Relaxed structures: Fr2CdTe2

In Fr2CdTe2, one Te atom in 12 was replaced by S, Se or Sb. All runs used one cell of 30 atoms, in which the atoms and the lattice relaxed.

Fr2CdTe2 (Ibam), relaxed in HSE06:
{"group": "Ibam", "cell": {"a": 8.142, "b": 15.731, "c": 7.55}, "sites": [["Cd", "4b", 0, 0.5, 0.25], ["Fr", "8j", 0.1766, 0.1442, 0.5], ["Te", "8j", 0.1847, 0.3993, 0.5]]}

Fr2CdTe2 (Ibam), relaxed in PBEsol:
{"group": "Ibam", "cell": {"a": 7.97, "b": 15.47, "c": 7.415}, "sites": [["Cd", "4a", 0, 0, 0.25], ["Fr", "8j", 0.1776, 0.3566, 0], ["Te", "8j", 0.1872, 0.1022, 0]]}

S substituting for Te in Fr2CdTe2 (Ibam), 1 in 12, relaxed in HSE06:
30
Lattice="3.9935 7.7842 3.7464 4.1142 -7.8452 3.745 8.1026 -0.063 -14.9772" pbc="T T T"
Cd 8.138 -0.032 -13.019
S 9.508 1.292 -11.274
Fr 10.731 -2.305 -11.24
Cd 8.184 0.009 -9.477
Te 6.682 1.586 -7.561
Fr 10.743 2.189 -7.578
Fr 9.592 -5.616 -7.507
Te 9.65 -1.596 -7.537
Te 10.566 6.137 -7.479
Fr 13.636 -2.563 -7.45
Te 14.72 1.456 -7.441
Cd 8.135 -0.021 -5.655
Fr 10.733 -2.279 -3.753
Te 6.611 -1.594 -3.773
Fr 5.485 2.233 -3.755
Fr 9.497 5.532 -3.773
Fr 6.761 -5.58 -3.733
Te 9.614 1.558 -3.747
Cd 8.103 -0.027 -1.87
Te 5.613 -6.274 0.041
Fr 5.471 -2.315 -0.006
Te 1.472 -1.627 0.04
Te 9.604 -1.622 0.006
Te 6.583 1.538 0.027
Fr 6.626 5.523 0.015
Fr 2.588 2.215 0.112
Cd 8.101 -0.048 1.897
Te 6.59 -1.652 3.768
Fr 5.325 2.1 3.777
Cd 8.093 -0.078 5.659

S substituting for Te in Fr2CdTe2 (Ibam), 1 in 12, relaxed in PBEsol:
30
Lattice="3.9026 7.6609 3.683 4.0226 -7.7212 3.6798 7.9223 -0.065 -14.7225" pbc="T T T"
Cd 7.958 -0.039 -12.803
Fr 10.483 -2.258 -11.052
S 9.332 1.29 -11.089
Cd 8.005 0.005 -9.311
Fr 10.484 2.143 -7.481
Fr 9.395 -5.532 -7.381
Te 9.456 -1.595 -7.406
Te 6.516 1.581 -7.433
Fr 13.351 -2.535 -7.32
Te 14.36 1.439 -7.315
Te 10.315 6.022 -7.348
Cd 7.956 -0.019 -5.558
Fr 6.597 -5.499 -3.67
Fr 10.479 -2.234 -3.687
Te 6.444 -1.588 -3.709
Te 9.421 1.557 -3.687
Fr 5.372 2.192 -3.693
Fr 9.303 5.449 -3.711
Cd 7.922 -0.023 -1.839
Te 5.5 -6.147 0.044
Fr 5.363 -2.27 -0.006
Te 1.456 -1.628 0.036
Te 9.41 -1.613 0.006
Te 6.413 1.535 0.025
Fr 6.464 5.444 0.016
Fr 2.507 2.169 0.138
Cd 7.916 -0.044 1.866
Te 6.424 -1.654 3.701
Fr 5.206 2.056 3.715
Cd 7.907 -0.08 5.559

S substituting for Te in Fr2CdTe2 (Ibam), 1 in 12, relaxed in r2SCAN:
30
Lattice="3.9693 7.7956 3.7381 4.1184 -7.8718 3.7369 8.0842 -0.0778 -14.9462" pbc="T T T"
Cd 8.115 -0.058 -12.998
S 9.499 1.283 -11.257
Fr 10.708 -2.336 -11.22
Cd 8.169 -0.007 -9.455
Fr 10.721 2.185 -7.59
Fr 9.589 -5.64 -7.494
Te 9.638 -1.616 -7.521
Te 6.672 1.592 -7.55
Te 10.524 6.134 -7.459
Fr 13.611 -2.646 -7.435
Te 14.674 1.424 -7.427
Cd 8.123 -0.025 -5.647
Te 6.594 -1.603 -3.768
Fr 9.459 5.531 -3.76
Fr 6.764 -5.594 -3.719
Fr 10.704 -2.294 -3.744
Te 9.6 1.561 -3.742
Fr 5.474 2.239 -3.749
Cd 8.085 -0.03 -1.867
Fr 5.458 -2.335 -0.012
Te 1.466 -1.652 0.039
Te 9.584 -1.638 0.004
Te 6.564 1.538 0.029
Fr 6.595 5.525 0.014
Te 5.615 -6.293 0.05
Fr 2.576 2.213 0.139
Cd 8.081 -0.058 1.895
Te 6.572 -1.683 3.756
Fr 5.277 2.072 3.771
Cd 8.069 -0.101 5.647

Se substituting for Te in Fr2CdTe2 (Ibam), 1 in 12, relaxed in HSE06:
30
Lattice="4.0173 7.8102 3.7556 4.0996 -7.8526 3.7563 8.1155 -0.0415 -15.0223" pbc="T T T"
Cd 8.136 -0.023 -13.091
Fr 10.745 -2.29 -11.271
Se 9.562 1.408 -11.292
Cd 8.164 0.002 -9.459
Te 6.663 1.584 -7.555
Fr 10.748 2.211 -7.581
Fr 9.597 -5.609 -7.524
Fr 13.64 -2.466 -7.487
Te 9.647 -1.595 -7.541
Te 14.735 1.495 -7.482
Te 10.615 6.185 -7.506
Cd 8.136 -0.015 -5.658
Fr 10.746 -2.277 -3.762
Te 6.618 -1.592 -3.774
Te 9.626 1.564 -3.759
Fr 5.491 2.244 -3.761
Fr 9.52 5.549 -3.775
Fr 6.743 -5.586 -3.749
Cd 8.116 -0.019 -1.878
Te 5.598 -6.276 0.027
Fr 5.482 -2.3 -0.005
Te 1.483 -1.612 0.026
Te 9.616 -1.61 0.003
Te 6.601 1.552 0.016
Fr 6.649 5.547 0.008
Fr 2.601 2.232 0.075
Cd 8.113 -0.033 1.893
Te 6.604 -1.631 3.77
Fr 5.384 2.156 3.776
Cd 8.107 -0.054 5.659

Se substituting for Te in Fr2CdTe2 (Ibam), 1 in 12, relaxed in PBEsol:
30
Lattice="3.9283 7.6873 3.6917 4.0088 -7.7282 3.6906 7.9362 -0.0426 -14.7634" pbc="T T T"
Cd 7.953 -0.029 -12.872
Fr 10.497 -2.247 -11.079
Se 9.379 1.406 -11.099
Cd 7.985 0 -9.292
Fr 10.495 2.17 -7.469
Fr 9.399 -5.524 -7.395
Fr 13.359 -2.442 -7.357
Te 9.457 -1.589 -7.409
Te 14.381 1.485 -7.355
Te 6.498 1.581 -7.425
Te 10.362 6.069 -7.373
Cd 7.959 -0.012 -5.559
Fr 6.58 -5.504 -3.682
Fr 10.495 -2.229 -3.694
Te 6.453 -1.586 -3.71
Te 9.435 1.565 -3.695
Fr 5.381 2.203 -3.697
Fr 9.327 5.469 -3.709
Cd 7.936 -0.015 -1.845
Te 5.491 -6.152 0.029
Fr 5.376 -2.255 -0.006
Te 1.468 -1.613 0.023
Te 9.425 -1.603 0.003
Te 6.433 1.55 0.016
Fr 6.489 5.468 0.009
Fr 2.525 2.188 0.09
Cd 7.932 -0.03 1.861
Te 6.439 -1.631 3.702
Fr 5.265 2.108 3.711
Cd 7.924 -0.054 5.56

Se substituting for Te in Fr2CdTe2 (Ibam), 1 in 12, relaxed in r2SCAN:
30
Lattice="3.9969 7.8254 3.7472 4.1022 -7.8801 3.7483 8.0977 -0.0531 -14.9896" pbc="T T T"
Cd 8.114 -0.043 -13.065
Se 9.547 1.399 -11.27
Fr 10.72 -2.318 -11.247
Cd 8.148 -0.011 -9.439
Fr 10.728 2.211 -7.579
Fr 9.595 -5.632 -7.51
Fr 13.617 -2.529 -7.472
Te 9.633 -1.612 -7.526
Te 14.694 1.472 -7.466
Te 6.651 1.59 -7.543
Te 10.573 6.185 -7.486
Cd 8.123 -0.019 -5.648
Fr 10.719 -2.294 -3.752
Te 6.601 -1.601 -3.768
Te 9.613 1.568 -3.753
Fr 5.483 2.252 -3.754
Fr 9.485 5.553 -3.761
Fr 6.745 -5.6 -3.735
Cd 8.1 -0.02 -1.874
Te 5.6 -6.296 0.036
Fr 5.47 -2.318 -0.01
Te 1.479 -1.635 0.027
Te 9.598 -1.626 0.002
Te 6.585 1.555 0.019
Fr 6.622 5.552 0.007
Fr 2.592 2.233 0.088
Cd 8.095 -0.041 1.891
Te 6.587 -1.657 3.758
Fr 5.349 2.138 3.77
Cd 8.086 -0.073 5.649

Sb substituting for Te in Fr2CdTe2 (Ibam), 1 in 12, spin-polarized, relaxed in HSE06:
30
Lattice="4.116 7.9063 3.7788 4.0279 -7.861 3.7785 8.1422 0.0448 -15.1128" pbc="T T T"
Cd 8.203 0.089 -13.196
Fr 10.724 -2.298 -11.329
Sb 9.7 1.65 -11.318
Cd 8.199 0.055 -9.459
Te 6.627 1.597 -7.56
Te 10.76 6.342 -7.562
Fr 9.461 -5.635 -7.535
Fr 13.683 -2.126 -7.529
Te 9.645 -1.586 -7.547
Te 14.775 1.675 -7.543
Fr 10.773 2.332 -7.493
Cd 8.138 0.012 -5.676
Fr 6.643 -5.585 -3.781
Fr 10.771 -2.251 -3.772
Te 6.632 -1.56 -3.777
Te 9.624 1.617 -3.78
Fr 5.516 2.303 -3.797
Fr 9.635 5.666 -3.805
Cd 8.131 0.03 -1.89
Fr 2.647 2.318 -0.059
Te 5.516 -6.258 -0.012
Fr 5.505 -2.223 0.001
Te 1.523 -1.55 -0.015
Te 9.634 -1.54 0.008
Te 6.632 1.631 -0.01
Fr 6.743 5.65 -0.01
Cd 8.125 0.048 1.887
Te 6.603 -1.505 3.786
Fr 5.583 2.391 3.775
Cd 8.141 0.063 5.667

Sb substituting for Te in Fr2CdTe2 (Ibam), 1 in 12, spin-polarized, relaxed in PBEsol:
30
Lattice="4.0206 7.7685 3.7144 3.9439 -7.729 3.7146 7.9634 0.0397 -14.8569" pbc="T T T"
Cd 8.029 0.082 -12.959
Fr 10.484 -2.248 -11.136
Sb 9.502 1.641 -11.129
Cd 8.026 0.055 -9.313
Fr 9.28 -5.543 -7.411
Fr 13.39 -2.099 -7.401
Te 9.442 -1.586 -7.422
Te 6.463 1.586 -7.435
Te 14.431 1.653 -7.414
Fr 10.53 2.28 -7.368
Te 10.487 6.207 -7.434
Cd 7.961 0.012 -5.581
Fr 6.498 -5.498 -3.718
Fr 10.52 -2.209 -3.71
Te 6.464 -1.553 -3.712
Te 9.435 1.607 -3.715
Fr 5.406 2.253 -3.729
Fr 9.427 5.57 -3.738
Cd 7.954 0.026 -1.857
Fr 2.581 2.265 -0.055
Te 5.422 -6.132 -0.011
Fr 5.393 -2.181 -0.003
Te 1.494 -1.557 -0.013
Te 9.443 -1.541 0.008
Te 6.471 1.625 -0.009
Fr 6.577 5.559 -0.011
Cd 7.949 0.043 1.855
Te 6.436 -1.505 3.719
Fr 5.459 2.321 3.712
Cd 7.964 0.055 5.57

Sb substituting for Te in Fr2CdTe2 (Ibam), 1 in 12, spin-polarized, relaxed in r2SCAN:
30
Lattice="4.1065 7.9264 3.7731 4.0195 -7.8816 3.773 8.1242 0.0447 -15.0903" pbc="T T T"
Cd 8.187 0.092 -13.172
Fr 10.704 -2.297 -11.315
Sb 9.677 1.658 -11.303
Cd 8.185 0.059 -9.45
Te 10.73 6.351 -7.551
Fr 9.449 -5.64 -7.526
Fr 13.65 -2.142 -7.519
Te 9.627 -1.591 -7.536
Te 6.611 1.605 -7.548
Te 14.739 1.683 -7.533
Fr 10.751 2.34 -7.478
Cd 8.12 0.012 -5.666
Fr 6.631 -5.597 -3.777
Fr 10.749 -2.26 -3.765
Te 6.613 -1.57 -3.771
Te 9.606 1.625 -3.771
Fr 5.501 2.311 -3.79
Fr 9.614 5.674 -3.797
Cd 8.112 0.028 -1.886
Fr 2.639 2.328 -0.061
Te 5.511 -6.272 -0.014
Fr 5.493 -2.235 0.001
Te 1.52 -1.557 -0.015
Te 9.618 -1.549 0.008
Te 6.612 1.638 -0.009
Fr 6.726 5.66 -0.009
Cd 8.108 0.047 1.884
Te 6.584 -1.515 3.78
Fr 5.565 2.395 3.77
Cd 8.123 0.062 5.658
